Relaxed point defects in CdZnC2O6 (R-3)

Each is one defect in a periodic cell, named by the atoms that it adds and removes. Nearby atoms may have rearranged, and its site needn't be the most stable one. Unless it was free, the lattice is the bulk crystal's, which may come from another functional.

One O vacancy (C26Cd13O77Zn13), relaxed in r2SCAN:
129
Lattice="-9.5789 2.7652 -5.2143 2.3947 -9.6782 -5.2143 -7.1842 -6.913 5.2143" pbc="T T T"
Zn -9.721 -8.33 -7.938
Zn -4.759 -8.312 -7.831
Zn -7.183 -4.254 -7.77
C -9.554 -11.019 -6.599
O -5.361 -9.908 -6.607
O -10.107 -9.847 -6.591
O -3.092 -7.98 -6.613
O -10.675 -7.05 -6.618
O -5.833 -7.042 -6.605
C -2.372 -6.915 -6.607
O -5.527 -3.865 -6.572
O -8.288 -2.938 -6.57
C -9.57 -2.817 -6.588
O -7.773 -6.042 -6.51
C -7.107 -7.133 -6.417
Cd -7.324 -9.285 -5.454
Cd -2.421 -9.671 -5.253
Cd -11.989 -9.691 -5.204
Cd -9.585 -5.562 -5.191
Cd -4.768 -5.55 -5.201
Cd -7.199 -1.407 -5.207
Cd -9.582 2.757 -5.212
O -11.419 -13.614 -3.852
O -1.738 -11.397 -3.905
O -6.509 -11.33 -3.864
O -9.035 -9.457 -3.852
C -11.981 -12.458 -3.824
O -13.266 -12.372 -3.83
C -7.198 -12.399 -3.845
O -3.72 -12.395 -3.839
O -8.49 -12.346 -3.84
O -11.266 -11.392 -3.828
O -13.826 -9.496 -3.82
O -4.213 -9.466 -3.818
O 0.547 -9.51 -3.816
C -9.605 -8.308 -3.802
C -4.784 -8.314 -3.792
C -0.005 -8.343 -3.8
O -10.887 -8.214 -3.817
O -6.06 -8.225 -3.764
O -1.282 -8.235 -3.83
O -13.649 -7.272 -3.824
O 0.735 -7.293 -3.791
O -8.884 -7.242 -3.795
O -4.057 -7.247 -3.826
O -11.426 -5.32 -3.827
O -6.624 -5.32 -3.82
O -1.831 -5.327 -3.82
C -11.977 -4.16 -3.812
C -7.184 -4.163 -3.815
C -2.388 -4.167 -3.808
O -8.466 -4.064 -3.834
O -3.669 -4.068 -3.822
O -11.251 -3.098 -3.823
O -6.459 -3.099 -3.829
O -9.05 -1.163 -3.847
O -4.233 -1.173 -3.834
C -9.601 -0.005 -3.805
O -10.89 0.085 -3.798
O -6.071 0.083 -3.843
O -8.887 1.059 -3.799
Zn -4.85 -11.064 -2.652
Zn -9.561 -11.068 -2.623
Zn -11.99 -6.933 -2.589
Zn -7.181 -6.934 -2.59
Zn -2.401 -6.937 -2.598
Zn -9.583 -2.771 -2.59
Zn -4.798 -2.776 -2.595
O -5.515 -14.894 -1.375
O -8.273 -13.929 -1.369
O -3.505 -13.935 -1.37
C -4.788 -13.832 -1.385
O -10.115 -12.674 -1.374
O -5.341 -12.673 -1.371
O -7.917 -10.756 -1.357
O -3.115 -10.77 -1.4
O -10.708 -9.804 -1.373
C -11.989 -9.709 -1.379
C -7.188 -9.698 -1.369
C -2.387 -9.715 -1.398
O -12.551 -8.554 -1.368
O -2.929 -8.551 -1.355
O -7.743 -8.537 -1.358
O -15.095 -6.596 -1.353
O -10.323 -6.61 -1.362
O -0.729 -6.635 -1.365
O -8.314 -5.651 -1.376
O -13.085 -5.634 -1.368
C -9.596 -5.551 -1.386
O -3.507 -5.647 -1.362
C -14.367 -5.536 -1.375
C -4.791 -5.546 -1.369
O -14.92 -4.375 -1.367
O -10.149 -4.389 -1.384
O -5.346 -4.387 -1.361
O -0.53 -4.416 -1.358
O -7.927 -2.456 -1.394
O -3.121 -2.458 -1.374
O -12.683 -2.393 -1.373
O -5.924 -1.495 -1.368
O -1.109 -1.507 -1.353
O -10.67 -1.433 -1.36
C -7.21 -1.39 -1.392
C -2.392 -1.397 -1.383
O -2.94 -0.236 -1.379
O -5.906 -9.8 -1.349
O -5.515 -6.607 -1.349
Cd -7.17 -12.467 0.019
Cd -9.582 -8.322 0.007
Cd -4.784 -8.325 0.014
Cd -7.221 -4.168 -0.015
Cd -2.391 -4.169 -0.005
Cd -11.968 -4.135 0.001
C -4.795 -11.102 1.41
O -6.079 -10.997 1.408
O -8.847 -10.019 1.396
O -6.626 -8.085 1.393
C -11.971 -6.925 1.386
C -7.185 -6.926 1.398
O -8.468 -6.83 1.384
O -3.68 -6.826 1.392
O -11.248 -5.863 1.373
O -6.464 -5.863 1.383
O -9.028 -3.888 1.36
O -4.247 -3.936 1.377
C -4.839 -2.796 1.363
Zn -7.179 -9.697 2.619
Zn -9.57 -5.512 2.585
Zn -4.793 -5.537 2.611
